Relaxed point defects in CuCo3Si4 (R3)

Each is one defect in a periodic cell, named by the atoms that it adds and removes. Nearby atoms may have rearranged, and its site needn't be the most stable one. Unless it was free, the lattice is the bulk crystal's, which may come from another functional.

Sb in place of one Co atom (Co26Cu9SbSi36), relaxed in r2SCAN:
72
Lattice="3.1271 5.4163 7.7262 3.1271 -5.4163 7.7262 6.2542 0 -7.7262" pbc="T T T"
Cu 6.27 -0.046 -6.592
Si 5.456 0.974 -4.607
Co 7.186 -1.291 -2.989
Co 6.93 1.485 -2.951
Co 4.629 -0.23 -2.917
Si 7.808 -3.411 -2.219
Si 2.504 0.341 -2.178
Si 8.452 3.094 -2.143
Si 6.253 0.001 -1.245
Co 6.977 -2.144 -0.375
Co 4.093 0.486 -0.4
Co 7.738 1.699 -0.412
Si 8.881 -3.449 0.047
Si 8.428 -0.351 0.18
Si 4.719 -1.628 0.433
Si 2.21 -0.544 0.409
Si 5.583 2.174 0.438
Si 7.814 3.792 0.435
Si 6.073 -3.805 1.233
Cu 6.201 0.043 1.165
Si 3.115 1.816 1.301
Si 9.377 1.821 1.29
Sb 7.903 -2.093 2.053
Co 9.918 -0.356 2.13
Co 4.112 -3.073 2.184
Co 10.254 -3.095 2.162
Co 3.736 -0.284 2.18
Co 7.176 2.316 2.183
Co 4.607 3.46 2.181
Si 1.584 0.164 2.987
Si 5.273 1.326 3.014
Si 8.733 3.917 2.991
Si 5.493 -1.366 3.113
Si 7.756 0.284 3.058
Cu 6.266 -3.615 3.68
Cu 9.408 1.794 3.683
Cu 3.085 1.853 3.686
Si 3.093 -1.8 3.876
Si 6.228 3.616 3.899
Si 9.553 -1.768 4.064
Co 7.269 -1.31 4.749
Co 10.953 -0.127 4.722
Co 4.064 4.098 4.741
Co 3.807 -3.926 4.757
Co 4.613 -0.121 4.771
Co 6.904 1.498 4.77
Si 5.355 -2.32 5.547
Si 2.505 0.409 5.532
Si 7.829 -3.446 5.553
Si 8.763 0.366 5.564
Si 4.701 2.006 5.568
Si 8.466 3.063 5.582
Cu 3.149 -1.76 6.22
Cu 6.272 3.605 6.295
Cu 9.361 -1.812 6.363
Si 6.261 -0.007 6.456
Co 4.733 -3.79 7.282
Co 6.894 -2.14 7.318
Co 4.132 0.523 7.316
Co 10.326 0.456 7.289
Co 7.739 1.643 7.292
Co 3.789 3.299 7.325
Si 4.683 -1.628 8.118
Si 8.417 -0.577 8.128
Si 5.621 2.186 8.145
Cu 6.241 0.016 8.843
Co 10.016 -0.328 9.918
Co 4.651 3.417 9.899
Si 5.604 -1.396 10.679
Si 7.795 0.176 10.74
Si 5.354 1.273 10.699
Si 6.287 -0.036 14.161

Sb in place of one Cu atom (Co27Cu8SbSi36), relaxed in r2SCAN:
72
Lattice="3.1271 5.4163 7.7262 3.1271 -5.4163 7.7262 6.2542 0 -7.7262" pbc="T T T"
Sb 6.254 0 -6.596
Co 7.218 -1.326 -2.977
Co 4.624 -0.171 -2.977
Co 6.921 1.498 -2.977
Si 7.833 -3.43 -2.167
Si 2.494 0.348 -2.167
Si 8.436 3.083 -2.167
Si 6.254 0 -1.285
Co 6.876 -2.11 -0.421
Co 4.116 0.516 -0.421
Co 7.77 1.593 -0.421
Si 8.744 -3.03 0.37
Si 4.72 -1.654 0.412
Si 2.385 -0.642 0.37
Si 8.453 -0.501 0.412
Si 5.589 2.155 0.412
Si 7.633 3.671 0.37
Cu 6.254 0 1.118
Si 6.266 -3.609 1.303
Si 3.123 1.794 1.303
Si 9.374 1.815 1.303
Co 4.087 -3.127 2.155
Co 7.769 -1.955 2.17
Co 3.804 -0.334 2.17
Co 10.046 -0.314 2.155
Co 7.19 2.289 2.17
Co 4.63 3.44 2.155
Si 5.622 -1.432 2.988
Si 7.811 0.169 2.988
Si 5.33 1.263 2.988
Si 8.374 -4 3.147
Si 1.731 0.164 3.147
Si 8.658 3.836 3.147
Cu 6.188 -3.602 3.706
Cu 9.406 1.743 3.706
Cu 3.168 1.858 3.706
Si 3.149 -1.834 3.868
Si 9.395 -1.772 3.868
Si 6.218 3.606 3.868
Co 3.807 -3.927 4.718
Co 7.202 -1.318 4.74
Co 4.639 -0.162 4.74
Co 10.879 -0.156 4.718
Co 6.922 1.48 4.74
Co 4.077 4.083 4.718
Si 7.799 -3.439 5.581
Si 5.328 -2.333 5.57
Si 2.504 0.382 5.581
Si 8.737 0.364 5.57
Si 4.697 1.968 5.57
Si 8.46 3.057 5.581
Cu 3.15 -1.773 6.232
Cu 9.341 -1.802 6.232
Cu 6.271 3.574 6.232
Si 6.254 0 6.439
Co 4.626 -3.833 7.338
Co 6.895 -2.125 7.321
Co 4.094 0.508 7.321
Co 10.387 0.506 7.338
Co 7.774 1.617 7.321
Co 3.749 3.326 7.338
Si 4.702 -1.639 8.131
Si 8.45 -0.525 8.131
Si 5.611 2.164 8.131
Cu 6.254 0 8.832
Co 4.056 -3.147 9.901
Co 10.079 -0.33 9.901
Co 4.628 3.477 9.901
Si 5.612 -1.44 10.685
Si 7.823 0.164 10.685
Si 5.328 1.276 10.685
Si 6.254 0 13.999

Sb in place of one Si atom (Co27Cu9SbSi35), relaxed in r2SCAN:
72
Lattice="3.1271 5.4163 7.7262 3.1271 -5.4163 7.7262 6.2542 0 -7.7262" pbc="T T T"
Cu 6.257 0.001 -6.618
Co 7.227 -1.377 -3.053
Co 4.579 -0.148 -3.054
Co 6.967 1.531 -3.054
Si 7.83 -3.457 -2.165
Si 2.476 0.37 -2.164
Si 8.467 3.093 -2.165
Sb 6.258 0.002 -1.263
Co 6.92 -2.221 -0.382
Co 4.002 0.54 -0.382
Co 7.853 1.686 -0.383
Si 8.759 -3.253 0.411
Si 2.188 -0.536 0.411
Si 7.825 3.795 0.411
Si 4.652 -1.652 0.471
Si 8.492 -0.561 0.469
Si 5.628 2.219 0.47
Cu 6.257 0.002 1.237
Si 6.251 -3.631 1.308
Si 3.115 1.824 1.309
Si 9.407 1.812 1.308
Co 4.071 -3.131 2.186
Co 7.771 -1.968 2.184
Co 3.795 -0.323 2.185
Co 10.064 -0.325 2.186
Co 7.207 2.297 2.184
Co 4.637 3.462 2.186
Si 8.442 -4.144 2.962
Si 5.611 -1.454 3.006
Si 1.576 0.183 2.962
Si 7.841 0.171 3.006
Si 5.319 1.29 3.007
Si 8.756 3.966 2.962
Cu 6.234 -3.608 3.678
Cu 3.143 1.827 3.678
Cu 9.395 1.787 3.677
Si 3.14 -1.806 3.877
Si 9.382 -1.794 3.877
Si 6.25 3.606 3.878
Co 3.785 -3.938 4.749
Co 7.19 -1.293 4.747
Co 4.67 -0.157 4.747
Co 10.906 -0.17 4.749
Co 6.914 1.457 4.747
Co 4.082 4.114 4.749
Si 7.749 -3.385 5.51
Si 2.579 0.405 5.511
Si 8.445 2.987 5.51
Si 5.302 -2.332 5.565
Si 8.758 0.341 5.565
Si 4.714 1.997 5.566
Cu 3.104 -1.782 6.27
Cu 9.38 -1.838 6.27
Cu 6.289 3.626 6.27
Si 6.258 0.002 6.462
Co 4.636 -3.759 7.318
Co 6.919 -2.133 7.323
Co 4.079 0.496 7.323
Co 10.325 0.477 7.318
Co 7.776 1.643 7.323
Co 3.812 3.287 7.318
Si 4.696 -1.623 8.134
Si 8.446 -0.539 8.134
Si 5.632 2.167 8.134
Cu 6.258 0.002 8.845
Co 4.069 -3.109 9.876
Co 10.046 -0.338 9.877
Co 4.658 3.452 9.877
Si 5.624 -1.435 10.715
Si 7.819 0.172 10.716
Si 5.33 1.269 10.715
Si 6.258 0.002 14.179
